Relaxed structures from a DFT study of the aqueous cleavage of the Si-Si bond of SiF3-Si(SiH3)3 (a cluster model of silicon) by OH⁻; 3 further explicit waters

They can include metastable forms and fragments. Learned potentials proposed many of the starting structures.

The reactants' complex (3 F, 16 H, 4 O and 5 Si atoms, charge -1, singlet), relaxed in B3LYP-D4 in a continuum of water:
28
pbc="F F F"
F -1.958 -0.648 0.434
Si -0.639 -1.534 0.194
F -0.122 -2.1 1.608
F -1.319 -2.886 -0.412
Si 0.929 -0.876 -1.381
Si 3.038 -1.225 -0.414
Si 0.586 1.368 -1.971
Si 0.638 -2.296 -3.229
O 0.215 0.575 1.352
O -1.319 2.713 1.092
O -2.955 2.203 2.943
O -1.346 0.29 3.789
H 4.097 -0.895 -1.402
H 3.181 -2.646 -0.005
H 3.199 -0.356 0.78
H 1.347 2.273 -1.075
H -0.859 1.701 -1.898
H 1.054 1.571 -3.367
H 0.858 -3.711 -2.835
H -0.738 -2.158 -3.773
H 1.61 -1.937 -4.294
H -0.711 0.247 3.048
H -2.049 2.514 1.83
H 1.136 0.852 1.469
H -1.789 2.712 0.245
H -3.77 1.829 2.58
H -0.318 1.414 1.202
H -1.999 1.004 3.489

The products' complex (3 F, 16 H, 4 O and 5 Si atoms, charge -1, singlet), relaxed in B3LYP-D4 in a continuum of water:
28
pbc="F F F"
F 1.127 -4.08 1.775
Si 0.514 -2.831 0.898
F -0.689 -3.867 0.285
F 1.739 -1.817 1.554
Si 0.012 1.002 -1.084
Si 0.943 0.819 -3.228
Si -2.083 -0.049 -1.057
Si -0.272 3.256 -0.504
O -0.777 0.609 2.837
O -0.639 -1.864 1.637
O 1.081 -2.593 -0.649
O 2.013 0.739 2.657
H 0.032 1.433 -4.231
H 2.255 1.515 -3.302
H 1.148 -0.608 -3.594
H -2.75 0.106 0.262
H -2.945 0.594 -2.086
H -1.981 -1.495 -1.377
H 1.027 3.98 -0.493
H -1.174 3.927 -1.479
H -0.882 3.369 0.848
H 1.84 -1.993 -0.698
H -1.544 -2.183 1.509
H -1.277 1.192 2.246
H -0.747 -0.262 2.373
H 0.931 0.376 -0.103
H 1.045 0.866 2.771
H 2.055 -0.14 2.235

An intermediate (3 F, 16 H, 4 O and 5 Si atoms, charge -1, singlet), relaxed in B3LYP-D4 in a continuum of water:
28
pbc="F F F"
F -2.656 -0.111 0.712
Si -1.143 -0.402 1.482
F -1.942 -1.249 2.658
F 0.348 -0.772 2.285
Si -0.307 -1.443 -0.457
Si -1.586 -0.961 -2.356
Si -0.263 -3.768 -0.176
Si 1.903 -0.78 -0.858
O 1.455 2.318 2.461
O -1.108 2.884 -0.416
O -0.966 1.237 1.755
O 1.533 3.527 -0.017
H -1.726 0.512 -2.535
H -0.964 -1.501 -3.597
H -2.955 -1.537 -2.254
H 0.571 -4.141 0.999
H -1.633 -4.305 0.05
H 0.3 -4.458 -1.369
H 2.406 -1.319 -2.153
H 2.016 0.702 -0.921
H 2.816 -1.259 0.214
H 2.167 1.662 2.517
H -1.277 2.331 -1.195
H -1.152 2.261 0.353
H 0.597 3.312 -0.262
H -0.089 1.522 2.111
H 1.581 2.757 1.583
H 2.073 2.982 -0.61

An intermediate (3 F, 16 H, 4 O and 5 Si atoms, charge -1, singlet), relaxed in B3LYP-D4 in a continuum of water:
28
pbc="F F F"
F 0.109 -2.822 2.914
Si 0.903 -1.463 3.139
F -0.173 -0.349 3.5
F 1.74 -1.69 4.475
Si -0.971 1.396 -0.205
Si -0.884 1.431 -2.554
Si -3.104 2.365 -0.025
Si -1.705 -0.835 -0.09
O 2.915 -0.021 -1.62
O 2.192 -2.465 -0.541
O 1.805 -1.113 1.895
O 2.187 1.064 0.775
H 0.318 0.698 -3.073
H -0.743 2.816 -3.106
H -2.035 0.839 -3.312
H -3.085 3.835 -0.31
H -3.665 2.252 1.358
H -4.178 1.819 -0.917
H -0.675 -1.797 -0.594
H -2.951 -1.188 -0.846
H -1.982 -1.282 1.312
H 2.23 0.239 -2.257
H 2.037 -2.108 0.359
H 2.659 -0.933 -1.336
H 1.304 -2.678 -0.868
H 2.518 0.765 -0.115
H 1.971 -0.154 1.458
H 1.261 1.378 0.586

An intermediate (3 F, 16 H, 4 O and 5 Si atoms, charge -1, singlet), relaxed in B3LYP-D4 in a continuum of water:
28
pbc="F F F"
F -0.168 -2.544 3.154
Si 0.618 -1.146 3.17
F -0.534 -0.033 3.197
F 1.234 -1.082 4.651
Si -0.798 1.305 -0.577
Si -1.316 1.791 -2.814
Si -2.741 2.199 0.392
Si -1.514 -0.932 -0.611
O 3.276 -0.498 -1.327
O 2.147 -2.637 -0.082
O 1.666 -0.992 2.029
O 2.197 0.909 0.567
H -0.39 1.101 -3.766
H -1.178 3.249 -3.127
H -2.692 1.428 -3.284
H -2.743 3.696 0.387
H -2.884 1.815 1.831
H -4.042 1.813 -0.243
H -0.558 -1.815 -1.355
H -2.85 -1.218 -1.226
H -1.59 -1.524 0.759
H 2.859 -0.331 -2.187
H 1.915 -2.111 0.725
H 2.882 -1.351 -1.002
H 1.295 -2.84 -0.501
H 2.658 0.448 -0.22
H 1.972 0.104 1.255
H 1.28 1.195 0.208
